Relaxed surfaces of CuLi3Nb4La8O24 (P-1)

Miller indices refer to the conventional cell with roughly a = 8.1 Å, b = 8.1 Å, c = 7.9 Å, alpha = 90.3°, beta = 89.7°, gamma = 87.9°. A slab's termination, or an adsorbate's site, needn't be the most stable one. Unless it was free, the lattice is the bulk crystal's, which may come from another functional.

A (111) slab (3 Cu, 24 La, 9 Li, 12 Nb and 72 O atoms), relaxed in r2SCAN with the first 44 atoms held:
120
Lattice="11.2561 0 0 5.5919 9.8531 0 0 0 29.7421" pbc="T T F"
Li 2.777 1.477 12.521
Li 8.405 1.477 12.521
Li 5.573 6.403 12.521
Cu 11.201 6.403 12.521
O 3.781 5.343 13.287
O 9.394 5.29 13.274
La 5.52 3.28 13.444
La 11.141 3.265 13.452
O 5.042 8.17 13.592
O 10.62 8.198 13.577
O 1.575 0.112 13.783
O 7.195 0.09 13.762
O 4.542 1.088 13.8
O 10.163 1.059 13.777
O 2.227 3.03 13.883
O 7.843 3.011 13.918
La 8.297 7.83 13.957
La 13.95 7.829 13.975
O 6.75 5.614 14.214
O 12.377 5.612 14.234
Nb 2.749 4.679 14.871
Nb 8.377 4.679 14.871
Nb 5.545 9.605 14.871
Nb 11.173 9.605 14.871
O 4.377 3.745 15.508
O 10.004 3.743 15.528
La 2.804 1.528 15.767
La 8.457 1.527 15.786
O 8.911 6.346 15.824
O 14.527 6.327 15.859
O 12.212 8.269 15.943
O 6.591 8.298 15.966
O 15.179 9.246 15.959
O 9.559 9.267 15.98
O 11.712 1.187 16.15
O 6.134 1.159 16.165
La 5.613 6.093 16.29
La 11.234 6.078 16.298
O 12.973 4.014 16.455
O 7.36 4.067 16.468
Cu 5.553 2.954 17.221
Li 11.181 2.954 17.221
Li 8.349 7.88 17.221
Li 13.977 7.88 17.221
Li 8.453 4.789 8.35
Li 13.981 4.804 8.363
Cu 11.116 0.219 8.64
O 10.381 1.911 8.613
O 15.29 8.514 8.738
O 9.523 8.618 8.704
O 4.997 1.808 8.865
La 11.134 6.889 8.937
O 12.893 3.452 9.027
O 10.196 4.696 9.045
O 7.26 3.569 9.107
O 4.439 4.617 9.081
O 7.892 6.383 9.199
O 13.413 6.412 9.204
La 5.588 6.651 9.218
La 2.778 1.388 9.404
La 8.213 1.424 9.418
O 6.819 9.034 9.412
O 12.452 9.045 9.512
Nb 11.167 3.219 9.917
Nb 5.514 3.219 9.98
Nb 8.432 8.104 10.165
Nb 14.035 8.092 10.159
O 9.982 7.126 10.896
O 4.297 7.093 11.015
O 12.187 1.812 11.066
O 9.542 2.797 11.084
O 14.527 9.765 11.143
O 6.599 1.923 11.217
O 3.922 2.81 11.175
La 8.382 4.905 11.22
O 8.873 9.736 11.212
O 6.026 4.696 11.338
La 14.012 4.936 11.265
O 11.685 4.511 11.359
O 7.228 7.438 11.666
O 12.943 7.473 11.736
La 5.629 9.543 11.695
La 11.28 9.574 11.665
O 3.797 1.769 17.913
O 9.404 1.869 17.927
La 11.035 9.6 18.138
O 4.972 4.801 18.189
O 10.65 4.792 18.226
La 5.486 9.594 18.188
O 7.14 6.548 18.43
O 4.447 7.524 18.38
O 10.11 7.503 18.423
O 12.78 6.553 18.498
O 7.833 9.442 18.542
O 13.409 9.465 18.496
La 2.659 4.432 18.691
La 8.346 4.455 18.693
O 12.408 2.239 18.877
O 6.76 2.303 18.862
Nb 8.352 1.249 19.542
Nb 2.75 1.246 19.621
Nb 11.159 6.14 19.715
Nb 5.509 6.151 19.661
O 9.907 0.278 20.188
La 14.059 7.931 20.243
O 4.317 0.2 20.305
La 8.292 7.912 20.276
O 3.467 2.869 20.416
O 8.979 2.848 20.476
O 12.098 4.694 20.537
O 6.538 4.774 20.52
O 3.791 5.865 20.451
O 9.425 5.898 20.475
O 6.037 7.669 20.65
La 11.24 2.521 20.833
La 5.694 2.679 20.828
O 11.763 7.638 20.795
O 7.135 0.702 20.998
O 1.612 0.779 21.048
Li 11.356 9.344 21.268

A (111) slab (3 Cu, 24 La, 9 Li, 12 Nb and 72 O atoms), relaxed in r2SCAN with the first 40 atoms held:
120
Lattice="11.2561 0 0 5.5919 9.8531 0 0 0 28.9887" pbc="T T F"
O 14.948 8.244 12.521
O 9.334 8.297 12.533
La 5.439 6.218 12.699
La 11.073 6.233 12.691
O 5.003 1.271 12.839
O 10.581 1.299 12.824
O 12.748 3.044 13.009
O 7.128 3.065 13.029
O 4.46 4.013 13.023
O 10.095 4.042 13.046
O 7.781 5.984 13.13
La 2.655 0.93 13.221
La 8.259 0.931 13.203
O 13.396 5.965 13.165
O 6.674 8.566 13.481
O 12.303 8.568 13.46
Nb 5.506 2.706 14.118
Nb 11.134 2.706 14.118
Nb 8.302 7.632 14.118
Nb 13.93 7.632 14.118
O 4.301 6.697 14.775
O 9.93 6.699 14.754
La 2.754 4.481 15.032
La 8.358 4.482 15.014
O 8.824 9.281 15.106
O 14.464 9.3 15.071
O 0.917 1.37 15.189
O 6.552 1.399 15.212
O 3.884 2.346 15.206
O 9.521 2.368 15.227
O 6.009 4.141 15.397
O 11.687 4.113 15.412
La 5.531 9.031 15.545
La 11.166 9.046 15.537
O 7.27 6.968 15.702
O 12.913 7.021 15.715
Li 2.683 0.981 16.468
Li 8.311 0.981 16.468
Li 5.479 5.908 16.468
Cu 11.107 5.908 16.468
O 3.772 1.716 7.957
O 9.41 1.766 8.003
La 11.011 9.819 8.095
La 16.626 9.851 8.089
O 4.922 4.728 8.251
O 10.588 4.67 8.326
O 12.914 6.406 8.536
O 10.224 7.619 8.468
O 4.618 7.657 8.512
O 13.235 9.442 8.55
O 7.287 6.396 8.559
O 7.577 9.43 8.588
La 2.688 4.343 8.68
La 8.341 4.346 8.681
O 6.706 2.141 8.809
O 12.351 2.145 8.812
Nb 5.528 6.164 9.288
Nb 11.171 6.182 9.296
Nb 2.695 1.194 9.41
Nb 8.295 1.205 9.428
O 4.333 0.204 10.1
O 9.952 0.219 10.112
La 8.393 7.858 10.272
La 13.993 7.865 10.258
O 3.21 2.857 10.472
O 8.798 2.871 10.497
O 3.92 5.78 10.543
O 6.554 4.813 10.612
O 12.224 4.808 10.613
O 9.55 5.767 10.554
La 5.56 2.733 10.796
La 11.17 2.778 10.763
O 11.691 7.513 10.813
O 6.089 7.529 10.856
O 1.684 0.6 11.145
O 7.305 0.575 11.125
Li 11.17 9.343 11.619
Cu 5.578 9.353 11.605
Li 2.653 4.458 11.72
Li 8.274 4.485 11.711
La 11.051 2.717 17.302
La 5.409 2.777 17.281
O 3.93 4.884 17.418
O 9.573 4.738 17.554
La 8.238 7.394 17.735
La 13.966 7.413 17.705
O 5.103 7.622 17.719
O 10.088 0.529 17.787
O 4.481 0.569 17.813
O 2.189 2.592 17.777
O 10.613 7.653 17.751
O 7.131 9.548 17.827
O 12.741 9.501 17.837
O 7.737 2.569 17.92
O 12.537 5.311 17.913
O 6.821 5.186 17.974
Nb 2.644 4.221 18.844
Nb 8.241 4.201 18.969
Nb 11.12 9.127 19.024
Nb 5.557 9.166 19.029
La 8.411 0.945 19.539
La 2.81 1.06 19.539
O 4.165 3.19 19.593
La 11.108 5.739 19.656
La 5.423 5.815 19.695
O 9.677 3.073 19.761
O 8.838 5.968 19.802
O 14.368 5.902 19.864
O 15.107 8.73 19.931
O 6.62 7.82 19.968
O 12.2 7.792 19.982
O 9.418 8.834 19.954
O 0.484 0.816 20.116
O 12.515 3.78 20.138
O 6.044 0.759 20.185
Cu 6.079 2.575 20.466
O 6.947 4.19 20.496
Li 11.248 2.534 20.575
Li 8.308 7.529 20.679
Li 13.893 7.508 20.668

A (11-1) slab (3 Cu, 24 La, 9 Li, 12 Nb and 72 O atoms), relaxed in r2SCAN with the first 44 atoms held:
120
Lattice="11.2561 0 0 -5.5533 9.8545 0 0 0 29.7401" pbc="T T F"
Li 2.832 1.477 12.52
Li 8.46 1.477 12.52
Cu 0.055 6.404 12.52
Li 5.683 6.404 12.52
O 4.598 0.373 13.274
O 10.219 0.404 13.295
La -2.693 8.218 13.444
La 2.959 8.201 13.45
O 3.381 3.242 13.593
O 9.022 3.27 13.565
O 1.232 5.006 13.788
O 6.861 5.025 13.781
O -1.751 6.019 13.808
O 3.892 5.991 13.761
La 5.723 2.901 13.946
O 0.636 7.95 13.916
O 6.214 7.956 13.885
La 0.089 2.898 13.963
O 1.63 0.682 14.201
O 7.25 0.708 14.215
Nb 2.86 4.679 14.87
Nb 8.488 4.679 14.87
Nb 0.083 9.606 14.87
Nb 5.711 9.606 14.87
O -1.53 8.649 15.525
O 4.089 8.675 15.539
O 5.083 1.407 15.824
La -0.004 6.456 15.794
La 5.631 6.459 15.777
O -0.495 1.401 15.855
O 7.471 3.338 15.932
O 1.828 3.366 15.979
O -1.141 4.332 15.96
O 4.488 4.351 15.952
O 2.338 6.115 16.147
O -3.303 6.088 16.176
La 8.413 1.139 16.296
La 2.761 1.156 16.29
O -4.499 8.954 16.445
O 1.122 8.984 16.466
Li 0.036 2.953 17.22
Cu 5.664 2.953 17.22
Li -2.74 7.881 17.22
Li 2.888 7.881 17.22
Li 0.074 9.679 8.323
Li -2.588 4.832 8.452
Cu 5.464 9.29 8.46
O 4.363 3.468 8.713
O 3.661 9.489 8.685
O -1.303 3.576 8.825
O -2.057 6.547 8.879
O 3.464 6.635 8.903
O -4.266 8.371 8.886
O -1.63 9.483 9.047
O 1.114 8.374 9.139
O 6.15 1.425 9.207
La 2.808 1.688 9.193
O 0.487 1.416 9.292
La 8.439 1.693 9.313
O 7.136 4.205 9.357
La 5.695 6.355 9.406
La 0.214 6.255 9.468
O 1.517 4.111 9.558
Nb -2.646 8.043 9.948
Nb 2.892 8.092 9.931
Nb 5.579 3.163 10.081
Nb -0.024 3.118 10.213
O 4.127 2.162 11.02
O 9.776 2.115 11.115
O 5.147 4.81 11.149
O 4.573 7.806 11.082
O -0.537 4.772 11.229
O -3.79 6.843 11.162
O 1.924 6.835 11.216
O -1.084 7.722 11.153
La 0.075 9.84 11.228
O -3.151 9.562 11.291
O 2.475 9.628 11.252
La -5.463 9.853 11.361
O 6.864 2.542 11.609
O 1.196 2.492 11.729
La 2.789 4.596 11.651
La 8.355 4.609 11.668
O 4.628 6.724 17.919
O -0.975 6.793 17.927
La 2.965 4.722 18.132
La 8.575 4.676 18.185
O -2.187 9.742 18.212
O 3.471 9.692 18.217
O 6.882 1.596 18.429
O 3.856 2.604 18.439
O 9.568 2.576 18.369
O 1.22 1.623 18.508
O 0.601 4.539 18.494
O 6.233 4.546 18.545
La 0.113 9.377 18.677
La 5.789 9.36 18.691
O 1.685 7.216 18.817
O -3.961 7.184 18.879
Nb 0.092 6.186 19.547
Nb 5.7 6.185 19.619
Nb 2.849 1.218 19.718
Nb 8.511 1.215 19.665
La -0.039 3.001 20.244
O -1.461 5.211 20.196
La 5.729 2.99 20.274
O 4.131 5.133 20.294
O 5.007 7.809 20.431
O 10.224 0.934 20.46
O 4.592 0.983 20.461
O -0.526 7.784 20.468
O -3.635 9.621 20.536
O 1.909 9.714 20.535
O 7.98 2.748 20.638
O 2.243 2.706 20.816
La -2.798 7.45 20.839
La 2.771 7.623 20.773
O 1.323 5.644 20.979
O 6.829 5.72 21.053
Li 2.679 4.42 21.261

A (110) slab (2 Cu, 16 La, 6 Li, 8 Nb and 48 O atoms), relaxed in r2SCAN with the first 32 atoms held:
80
Lattice="7.9438 0 0 0.0786 11.2558 0 0 0 27.7122" pbc="T T F"
La 5.973 0.085 12.069
La 6.006 5.72 12.084
O 1.931 2.308 12.212
O 1.965 7.923 12.172
Nb 0.021 2.843 12.391
Li 3.993 2.843 12.391
Nb 0.06 8.471 12.391
Li 4.032 8.471 12.391
O 6.055 3.378 12.571
O 6.1 9.018 12.61
La 2.013 5.6 12.714
La 2.059 11.221 12.698
O 7.578 1.218 13.457
O 7.628 6.846 13.475
O 4.424 1.074 13.652
O 4.426 6.71 13.651
O 0.519 9.485 14.04
O 0.43 3.872 14.061
O 3.648 4.047 14.216
O 3.657 9.684 14.212
La 5.955 2.801 14.978
La 6.005 8.405 14.993
O 2.078 0.605 15.096
O 2.103 6.183 15.125
Cu 0.002 0.039 15.306
Nb 3.974 0.039 15.306
Li 0.041 5.666 15.306
Nb 4.013 5.666 15.306
O 5.923 5.15 15.488
O 5.948 10.728 15.517
La 2.022 2.928 15.62
La 2.071 8.531 15.635
O 4.655 1.229 8.02
O 4.558 6.83 8.019
O 3.808 9.608 8.539
O 3.781 3.978 8.587
La 5.815 8.42 9.233
Nb 3.982 0.104 9.289
La 5.809 2.888 9.291
Nb 3.882 5.74 9.318
O 1.996 6.179 9.347
O 2.078 0.601 9.384
Cu 0.075 5.727 9.59
O 6.079 5.2 9.699
O 5.992 10.72 9.753
Li 0.208 0.21 9.891
La 2.181 2.911 9.935
La 2.229 8.628 9.941
O 4.353 1.681 10.636
O 4.339 7.31 10.619
O 7.591 1.87 10.657
O 7.568 7.543 10.692
O 3.632 4.651 11.189
O 3.599 10.217 11.192
O 0.448 4.449 11.327
O 0.482 10.1 11.273
O 4.405 1.646 16.438
O 4.41 7.282 16.43
O 7.519 1.867 16.511
O 7.577 7.443 16.503
O 3.633 4.67 17.008
O 3.641 10.31 17.019
O 0.389 4.531 17.072
O 0.46 10.132 17.099
La 6.173 0.143 17.756
Li 4.214 3.029 17.801
La 6.217 5.768 17.753
Li 4.24 8.665 17.805
O 1.967 2.317 17.936
O 2.014 7.952 17.963
O 6.062 3.448 18.341
O 6.098 9.064 18.318
Nb 7.944 2.931 18.408
La 1.855 5.673 18.41
Nb 7.98 8.551 18.424
La 1.819 0.039 18.453
O 7.734 1.173 19.149
O 7.772 6.795 19.157
O 0.696 4.044 19.682
O 0.705 9.667 19.708

A (1-11) slab (3 Cu, 24 La, 9 Li, 12 Nb and 72 O atoms), relaxed in r2SCAN with the first 44 atoms held:
120
Lattice="11.3115 0 0 5.3182 10.0035 0 0 0 29.4621" pbc="T T F"
Cu 5.552 3.325 12.427
Li 11.208 3.325 12.427
Li 8.211 8.326 12.427
Li 13.867 8.326 12.427
O 11.31 1.254 13.203
O 3.757 4.401 13.179
O 8.286 6.244 13.193
O 12.088 9.392 13.186
La 8.622 1.39 13.524
La 2.622 1.942 13.525
La 5.626 6.41 13.523
La 10.963 6.942 13.51
O 5 1.512 13.643
O 9.379 3.693 13.622
O 6.413 8.711 13.637
O 13.347 6.557 13.66
O 14.958 9.19 14.044
O 12.476 3.873 14.059
O 6.614 4.204 14.093
O 9.497 8.839 14.072
Nb 2.672 4.987 14.731
Nb 8.328 4.987 14.731
Nb 5.331 9.989 14.731
Nb 10.987 9.989 14.731
O 1.697 0.784 15.418
O 7.158 1.135 15.39
O 10.042 5.77 15.369
O 4.18 6.101 15.404
O 10.243 1.263 15.825
O 3.309 3.417 15.802
O 7.276 6.281 15.84
O 11.655 8.462 15.819
La 11.029 3.564 15.939
La 14.034 8.032 15.938
La 8.033 8.584 15.938
La 5.692 3.032 15.952
O 4.568 0.582 16.276
O 8.369 3.73 16.269
O 12.899 5.573 16.283
O 5.346 8.72 16.259
Li 2.789 1.648 17.035
Li 8.445 1.648 17.035
Li 5.448 6.649 17.035
Cu 11.104 6.649 17.035
O 9.684 1.719 8.359
Li 10.942 9.73 8.36
Cu 10.646 0.157 8.464
O 3.046 2.887 8.589
O 6.592 6.289 8.653
O 11.204 7.925 8.674
La 5.286 3.804 9.047
O 3.992 0.178 9.148
La 8.375 7.947 9.135
O 4.828 8.433 9.107
O 7.08 0.436 9.249
La 11.495 3.177 9.169
O 7.547 3.297 9.331
O 12.298 5.359 9.282
La 13.726 8.384 9.265
O 1.143 0.895 9.381
O 3.895 5.731 9.477
O 9.416 5.831 9.478
Nb 2.882 1.596 9.943
Nb 8.428 1.711 9.894
Nb 5.432 6.772 10.047
Nb 11.067 6.601 10.074
O 4.573 2.441 10.741
O 9.929 2.762 10.816
O 6.96 7.861 10.868
O 9.105 0.029 10.954
O 12.709 7.47 11.013
O 1.709 2.955 11.097
O 6.014 5.183 11.155
O 9.939 7.939 11.179
La 5.505 0.243 11.371
La 8.434 4.643 11.354
La 13.759 5.253 11.375
La 5.497 9.736 11.398
O 7.397 2.071 11.648
O 2.85 0.471 11.663
O 11.055 5.372 11.699
O 4.348 7.395 11.676
O 12.296 2.818 17.792
O 5.528 4.52 17.813
O 9.27 7.628 17.773
O 13.896 9.586 17.763
La 11.217 0.289 18.108
La 2.879 4.702 18.062
La 8.134 5.242 18.069
La 11.18 9.76 18.117
O 15.001 7.038 18.302
O 7.648 9.871 18.345
O 6.68 2.04 18.415
O 10.544 4.888 18.414
O 12.206 7.574 18.529
O 9.745 2.165 18.628
O 3.835 2.503 18.647
O 6.686 7.16 18.574
Nb 8.227 8.193 19.444
Nb 13.853 8.4 19.425
Nb 11.24 3.248 19.521
Nb 5.456 3.359 19.542
O 15.529 9.151 19.998
O 9.731 9.261 20.012
O 7.183 4.086 20.149
O 12.651 4.497 20.108
O 12.014 1.662 20.215
La 11.203 6.443 20.161
O 12.695 9.707 20.207
La 8.227 1.843 20.272
O 4.337 4.784 20.297
O 8.858 6.495 20.274
La 5.241 7.031 20.285
La 2.997 1.196 20.352
O 13.727 7.056 20.807
O 7.046 8.632 20.829
O 5.215 2.108 20.9
O 9.96 3.65 20.902
Li 8.561 4.868 21.09
Li 14.029 5.25 21.068
